Relaxed structures: amorphous Ge28Ga9Se63

A learned potential made each cell by melting and quenching, and set its density. DFT then relaxed only the atoms.

A cell of the glass (Ga8Ge23Se52), relaxed in r2SCAN-D3:
83
Lattice="13.4446 0 0 0 13.4446 0 0 0 13.4446" pbc="T T T"
Se 5.485 7.911 0.001
Ge 7.294 10.779 0.014
Se 5.016 11.566 0.138
Ge 0.161 10.397 0.63
Se 13.076 0.619 0.916
Se 1.775 8.568 1.038
Se 9.108 5.884 1.101
Ge 9.423 3.676 1.694
Se 8.136 9.683 1.956
Se 3.359 1.859 2.374
Se 12.01 6.999 2.433
Ge 5.284 7.377 2.385
Se 12.464 10.963 2.571
Ge 1.239 0.725 2.703
Se 4.1 5.367 2.732
Se 7.455 2.724 2.775
Se 11.364 3.149 2.857
Se 2.141 11.972 3.156
Se 6.326 12.881 3.182
Se 4.443 9.365 3.363
Ge 6.529 10.515 3.5
Ge 6.195 4.514 3.641
Ge 4.04 13.332 3.585
Se 7.198 6.741 3.773
Ga 12.589 8.779 3.871
Ga 11.507 5.286 4.042
Se 1.45 8.522 4.479
Se 0.261 1.544 4.65
Se 10.201 12.62 4.663
Ge 9.404 1.501 5.257
Ge 2.364 2.705 5.312
Se 9.521 5.441 5.414
Se 0.063 5.32 5.521
Se 7.292 10.085 5.669
Se 3.903 0.675 5.921
Se 5.96 3.91 5.87
Se 11.387 8.946 5.92
Ga 5.993 6.31 6.058
Ge 8.679 11.962 6.299
Ge 1.438 9.603 6.546
Se 3.908 7.146 6.658
Se 0.35 11.774 6.666
Se 3.706 10.412 6.772
Se 7.702 0.527 6.883
Ga 12.533 7.143 6.983
Ge 2.577 12.428 7.077
Se 11.16 2.196 7.318
Ga 12.85 3.868 7.346
Ga 9.895 4.28 7.46
Se 7.454 7.36 7.72
Se 1.671 3.015 7.944
Se 9.458 10.681 8.219
Se 0.846 8.154 8.327
Ge 5.037 8.139 8.615
Se 11.676 5.567 8.702
Se 8.01 3.581 8.777
Se 3.141 13.074 9.309
Ge 7.276 5.681 9.413
Se 10.278 12.366 9.587
Ge 1.586 1.329 9.668
Se 4.886 5.77 9.858
Se 12.952 0.661 10.598
Se 6.867 0.654 10.692
Ge 0.778 10.858 10.768
Ge 1.345 4.679 11.032
Se 2.76 8.936 10.968
Ge 8.39 12.38 11.031
Se 8.548 6.546 11.135
Se 7.686 10.081 11.215
Se 2.472 2.338 11.684
Se 12.365 9.847 12.174
Ga 4.763 5.857 12.281
Ge 1.016 7.545 12.251
Se 12.76 4.128 12.433
Ge 0.178 1.996 12.494
Ga 8.084 4.807 12.672
Se 9.32 2.629 12.919
Se 5.905 3.946 13.008
Se 2.515 5.564 13.047
Se 1.808 11.799 12.969
Ge 7.094 1.232 13.109
Ge 3.472 9.808 13.097
Se 8.845 12.63 13.43

A cell of the glass (Ga6Ge22Se49), relaxed in r2SCAN-D3:
77
Lattice="13.1267 0 0 0 13.1267 0 0 0 13.1267" pbc="T T T"
Ge 9.912 6.266 0.145
Se 9.541 10.696 0.337
Ge 6.006 1.765 0.407
Se 8.426 4.509 0.479
Se 12.003 5.309 0.714
Ge 11.575 9.166 0.681
Se 4.653 13.014 0.772
Ge 12.944 1.443 1.231
Se 10.599 0.939 2.051
Se 10.054 7.609 2.24
Se 6.402 9.506 2.226
Se 1.211 12.766 2.238
Se 3.022 3.225 2.256
Ge 8.785 9.682 2.28
Ge 3.17 0.868 2.437
Se 6.913 2.429 2.545
Se 1.53 7.868 2.467
Se 12.141 10.721 2.503
Se 5.061 6.069 2.791
Ga 5.008 3.671 3.439
Se 13.071 3.157 3.603
Ge 6.493 0.126 3.722
Ge 10.777 2.448 3.809
Ge 0.332 9.334 3.851
Se 9.299 4.283 3.958
Ga 2.977 6.888 4.05
Ge 5.982 8.006 4.001
Se 9.056 10.98 4.318
Se 4.155 0.335 4.524
Se 7.995 7.606 5.239
Se 11.863 8.16 5.218
Se 4.161 8.577 5.331
Se 1.401 10.648 5.55
Ge 0.5 4.055 5.704
Ge 10.844 10.199 5.714
Se 7.217 1.537 5.84
Se 2.425 5.4 5.805
Se 10.324 1.417 5.909
Se 5.075 3.08 5.88
Se 12.548 11.869 5.999
Se 6.396 5.092 6.138
Ge 9.405 3.753 6.37
Se 11.597 5.072 6.553
Se 5.998 10.943 6.835
Ge 7.593 9.096 7.07
Se 1.1 2.772 7.588
Ge 7.524 12.862 7.67
Se 9.683 9.938 7.816
Ga 12.364 3.929 8.545
Ge 6.326 5.539 8.486
Se 6.82 7.874 8.959
Se 5.681 0.918 9.055
Ge 4.486 11.073 9.056
Se 4.194 4.865 9.188
Se 3.311 8.593 9.252
Ge 9.716 6.537 9.379
Se 1.176 0.057 9.474
Se 10.951 2.388 9.718
Se 8.034 4.461 9.789
Se 12.337 6.014 9.775
Se 12.734 9.65 10.261
Ge 12.896 1.57 10.69
Ga 4.042 6.692 10.705
Se 6.299 10.719 10.801
Ge 6.566 12.974 10.899
Ge 1.719 8.882 11.004
Ge 0.539 11.663 11.158
Se 1.308 3.132 11.544
Se 9.515 7.731 11.505
Ga 0.067 5.186 11.815
Ga 6.798 4.944 11.944
Se 5.052 3.272 12.057
Se 5.882 7.128 12.065
Se 2.038 6.809 12.182
Se 12.041 13.055 12.274
Se 7.97 0.765 12.494
Se 2.25 10.675 12.464

A cell of the glass (Ga8Ge22Se50), relaxed in r2SCAN-D3:
80
Lattice="13.2782 0 0 0 13.2782 0 0 0 13.2782" pbc="T T T"
Se 7.756 6.699 0.004
Ge 0.655 6.44 0.203
Ge 6.005 2.02 0.336
Se 1.917 4.461 0.404
Se 8.205 2.71 0.894
Se 4.131 6.7 1.072
Ga 1.108 9.434 1.104
Se 12.344 10.822 1.543
Se 5.97 9.734 1.711
Se 2.614 11.096 1.893
Se 8.856 12.557 1.938
Se 4.272 2.645 1.982
Se 9.679 8.452 1.988
Se 0.894 7.353 2.435
Ge 5.471 5.111 2.49
Ge 9.091 6.017 2.639
Ga 6.742 11.739 2.71
Ge 0.731 11.867 3.007
Ga 7.543 8.857 3.195
Ge 11.274 9.621 3.471
Se 0.459 0.842 3.649
Se 4.834 12.664 3.802
Ge 9.725 11.572 3.889
Ge 5.092 1.667 4.019
Se 3.751 5.296 4.218
Se 7.275 2.562 4.251
Se 7.401 6.781 4.348
Ga 12.536 7.617 4.26
Se 11.024 5.651 4.586
Se 4.278 8.988 4.787
Se 7.773 10.631 4.858
Se 0.149 10.906 5.138
Se 10.296 0.069 5.405
Ge 12.619 13.103 5.545
Ge 4.996 6.748 5.704
Se 3.839 2.216 6.019
Se 0.866 7.533 5.998
Se 10.52 8.976 6.517
Ge 7.278 2.18 6.557
Ge 10.298 6.653 6.621
Ge 4.108 9.761 6.96
Se 2.968 11.866 6.992
Se 9.464 2.966 7.089
Se 6.838 13.178 7.101
Ge 4.505 0.32 7.402
Ga 12.636 8.35 7.593
Se 0.053 0.033 7.842
Se 6.011 3.704 7.885
Se 8.268 6.608 7.902
Se 6.174 9.769 8.128
Se 11.808 6.037 8.424
Se 9.513 11.257 8.431
Se 2.9 8.362 8.491
Ge 8.178 4.272 8.565
Se 11.664 1.254 9.028
Se 13.115 9.782 9.366
Se 4.537 1.133 9.682
Ge 4.912 8.553 9.729
Ga 9.93 6.634 9.873
Ge 9.838 13.05 9.894
Ge 10.899 10.151 10.046
Se 5.364 6.302 10.305
Se 1.144 2.876 10.462
Se 8.179 1.234 10.55
Ge 6.332 12.761 10.616
Se 9.321 4.399 10.684
Ga 13.072 0.823 11.067
Se 1.449 12.457 11.092
Se 9.712 8.496 11.242
Ge 2.861 1.104 11.644
Se 10.877 11.894 11.687
Se 5.489 3.567 11.912
Se 5.213 9.491 11.868
Se 1.337 8.336 12.299
Ge 0.08 3.554 12.497
Ga 7.606 4.417 12.609
Se 11.953 5.51 12.561
Ge 5.529 7.217 12.55
Se 12.085 1.671 13.065
Se 5.645 13.054 13.051

A cell of the glass (Ga6Ge22Se49), relaxed in r2SCAN-D3:
77
Lattice="13.1267 0 0 0 13.1267 0 0 0 13.1267" pbc="T T T"
Ge 5.862 10.081 0.105
Ge 1.489 4.963 0.455
Se 9.418 2.66 0.617
Se 6.457 7.894 0.858
Ge 11.707 2.221 1.172
Ge 9.583 12.445 1.316
Se 9.845 9.796 1.404
Se 5.845 12.043 1.39
Se 12.02 13.051 1.449
Se 3.607 4.434 1.639
Ge 0.713 7.14 1.559
Se 11.826 6.656 2.692
Ge 4.596 2.188 2.786
Se 2.569 7.841 2.817
Ge 9.401 3.466 2.868
Se 8.421 5.659 2.855
Se 2.501 1.006 3.148
Se 11.742 3.343 3.247
Ge 11.217 8.883 3.184
Se 12.793 10.459 3.618
Ga 6.588 11.311 3.574
Se 9.031 11.793 3.794
Se 5.878 9.09 4.079
Se 8.042 2.321 4.353
Ga 1.351 9.01 4.53
Se 5.056 3.397 4.895
Se 9.415 8.589 4.894
Se 1.226 4.33 4.968
Ge 9.019 6.182 5.073
Ga 3.249 13.103 5.122
Ga 9.461 0.632 5.237
Se 5.636 12.517 5.516
Se 11.805 0.942 5.634
Se 2.426 10.861 5.771
Ga 4.765 10.185 5.86
Ge 3.068 3.309 6.059
Se 10.581 4.839 6.118
Se 0.47 7.906 6.512
Se 7.271 6.096 6.83
Ge 1.083 5.702 6.875
Se 2.672 1.271 7.126
Ge 9.979 9.204 7.325
Se 11.851 10.585 7.307
Se 8.834 0.057 7.51
Ge 11.162 12.88 7.546
Se 3.275 5.074 7.799
Se 4.499 8.858 7.848
Se 7.875 10.183 7.776
Ga 9.331 5.529 8.108
Ge 6.688 8.166 8.209
Se 13.01 4.858 8.729
Se 10.402 7.542 8.882
Se 5.568 2.792 9.03
Se 12.374 0.506 9.465
Ge 1.9 3.665 9.495
Se 1.36 10.141 9.481
Se 4.58 12.125 9.592
Se 9.493 3.797 9.762
Se 6.587 6.764 10.152
Ge 7.394 3.122 10.525
Ge 5.26 0.999 10.587
Ge 13.01 11.636 10.574
Ge 2.903 11.125 10.993
Se 10.847 10.815 11.159
Se 7.506 0.882 11.342
Se 2.75 5.421 11.504
Se 7.547 10.284 11.521
Ge 7.685 7.953 11.924
Se 9.866 6.969 12.168
Se 3.726 1.675 12.271
Se 3.82 9.36 12.253
Se 1.358 12.405 12.278
Se 6.666 4.435 12.47
Ge 4.374 3.917 12.57
Ge 11.091 8.957 12.634
Se 0.226 3.104 12.763
Se 0.297 8.628 12.856

A cell of the glass (Ga8Ge22Se50), relaxed in r2SCAN-D3:
80
Lattice="13.2782 0 0 0 13.2782 0 0 0 13.2782" pbc="T T T"
Se 0.615 4.442 0.073
Se 9.511 9.194 0.066
Ga 3.841 10.896 0.177
Se 12.774 10.708 0.41
Se 6.583 0.268 0.63
Se 10.221 5.457 0.851
Ge 7.052 10.054 1.006
Se 6.626 7.421 1.241
Ge 10.719 10.646 1.52
Se 9.544 12.708 1.783
Ge 9.162 7.459 1.87
Ge 1.165 5.257 2.155
Se 0.112 7.33 2.208
Se 4.578 10.862 2.472
Ga 5.368 13.134 2.622
Se 6.963 3.395 2.7
Se 3.541 5.836 2.68
Se 3.617 1.595 2.948
Se 0.482 12.611 2.967
Ga 4.807 3.849 3.484
Se 11.221 9.764 3.658
Ge 8.886 12.314 4.037
Se 0.889 3.906 4.076
Se 10.54 4.282 4.278
Ge 2.136 0.258 4.364
Se 7.679 6.746 4.447
Ga 8.164 4.329 4.54
Se 8.15 10.1 4.476
Se 6.79 0.127 4.668
Ge 12.266 11.716 4.668
Ga 2.415 5.534 4.933
Ge 6.092 11.05 5.439
Se 4.536 8.751 5.54
Se 3.38 11.772 5.482
Se 10.548 13.185 5.478
Ge 5.865 6.691 5.833
Se 4.559 4.6 5.887
Se 1.128 1.255 6.182
Se 1.611 7.274 6.278
Se 13.252 10.456 6.369
Ge 10.831 4.408 6.594
Se 7.473 3.69 6.776
Ga 2.917 0.057 7.306
Se 4.786 1.503 7.275
Se 12.999 4.054 7.509
Se 9.455 2.748 7.591
Se 10.402 6.549 7.609
Ge 5.267 9.002 7.844
Se 6.207 11.151 7.866
Se 6.653 7.116 8.029
Ge 2.419 6.312 8.412
Ga 13.084 11.693 8.385
Se 12.098 0.628 8.475
Ge 12.157 5.735 8.957
Se 2.113 12.264 9.286
Ge 4.278 2.337 9.404
Se 3.467 8.768 9.408
Se 5.348 4.424 9.641
Se 0.534 7.112 9.822
Ga 0.798 0.943 9.91
Se 2.051 2.949 9.902
Se 12.534 10.191 10.136
Se 5.44 0.633 10.546
Ge 10.585 1.173 10.623
Se 11.407 4.386 10.823
Se 8.328 6.947 10.977
Ge 4.657 8.465 11.557
Se 9.652 12.314 11.56
Ge 11.908 11.751 11.733
Ge 5.944 4.243 11.928
Ge 9.416 5.059 11.909
Se 12.789 0.738 11.98
Se 5.885 10.509 11.983
Se 8.044 3.13 12.095
Ge 6.329 6.693 12.254
Ge 4.667 0.951 12.731
Se 2.85 8.719 13.034
Se 2.695 12.966 13.092
Se 4.206 3.256 13.208
Ge 12.585 6.575 13.205

A cell of the glass (Ga8Ge23Se52), relaxed in r2SCAN-D3:
83
Lattice="13.4446 0 0 0 13.4446 0 0 0 13.4446" pbc="T T T"
Se 7.353 4.13 0.18
Ge 12.961 7.351 0.536
Se 12.692 1.963 0.78
Ga 2.785 0.704 1.01
Se 11.238 5.472 1.069
Se 8.008 9.974 1.085
Se 4.262 12.111 1.093
Ge 7.509 2.141 1.439
Se 3.783 5.506 1.562
Se 11.589 9.064 1.654
Ge 5.154 7.448 1.827
Ge 5.922 4.606 2.015
Ge 2.837 10.373 1.974
Ge 1.088 3.235 2.166
Se 10.942 12.383 2.631
Se 9.489 2.478 2.751
Se 0.699 6.872 2.817
Ge 9.04 10.979 2.929
Se 5.773 2.48 3.038
Se 6.921 6.502 3.064
Se 2.018 1.238 3.152
Se 4.215 9.025 3.309
Ga 12.137 5.543 3.408
Ga 13.223 9.078 3.403
Se 1.13 11.088 3.351
Se 7.439 12.656 3.607
Ge 9.463 0.38 3.791
Se 13.049 3.453 4.291
Se 10.221 5.964 4.73
Se 9.409 9.625 4.824
Se 12.469 8.751 5.683
Se 2.153 6.046 5.766
Ge 10.532 3.883 5.931
Se 10.242 0.249 6.119
Ge 0.773 3.929 6.478
Ga 9.26 11.36 6.484
Ge 1.011 8.115 6.703
Se 2.771 9.692 6.74
Se 6.46 0.364 6.816
Se 4.402 3.16 6.807
Se 5.808 6.834 6.803
Se 3.053 13.183 7.09
Se 8.338 3.742 7.195
Ge 3.982 5.452 7.282
Se 7.034 11.614 7.403
Ge 1.043 1.254 7.517
Ga 8.489 1.21 7.656
Se 12.267 4.945 7.715
Se 9.242 7.48 7.968
Ge 7.513 5.857 8.188
Se 10.855 10.649 8.197
Se 0.622 7.815 9.024
Ge 2.394 9.402 9.057
Ge 4.092 3.003 9.168
Se 12.223 1.29 9.303
Ge 2.951 12.986 9.39
Se 3.278 5.208 9.537
Ga 12.296 3.638 9.804
Se 2.079 1.762 9.854
Se 8.727 0.21 9.953
Se 1.318 11.36 10.046
Se 6.131 2.469 10.141
Se 4.37 8.854 10.111
Ge 9.733 11.433 10.053
Ge 8.705 7.831 10.256
Se 7.069 6.102 10.503
Se 7.848 10.046 10.774
Se 4.676 12.447 10.993
Se 10.316 3.653 11.344
Ge 10.782 1.029 11.401
Se 0.326 4.64 11.462
Se 10.383 7.61 11.859
Se 11.082 11.452 11.995
Ga 5.498 1.285 12.139
Ge 3.575 7.55 12.089
Ge 2.76 11.749 12.473
Ga 9.652 9.705 12.843
Ge 12.133 3.866 12.972
Se 1.059 13.285 12.962
Se 3.75 2.438 13.141
Se 5.717 8.171 13.11
Se 2.07 9.512 13.244
Se 7.357 0.351 13.36
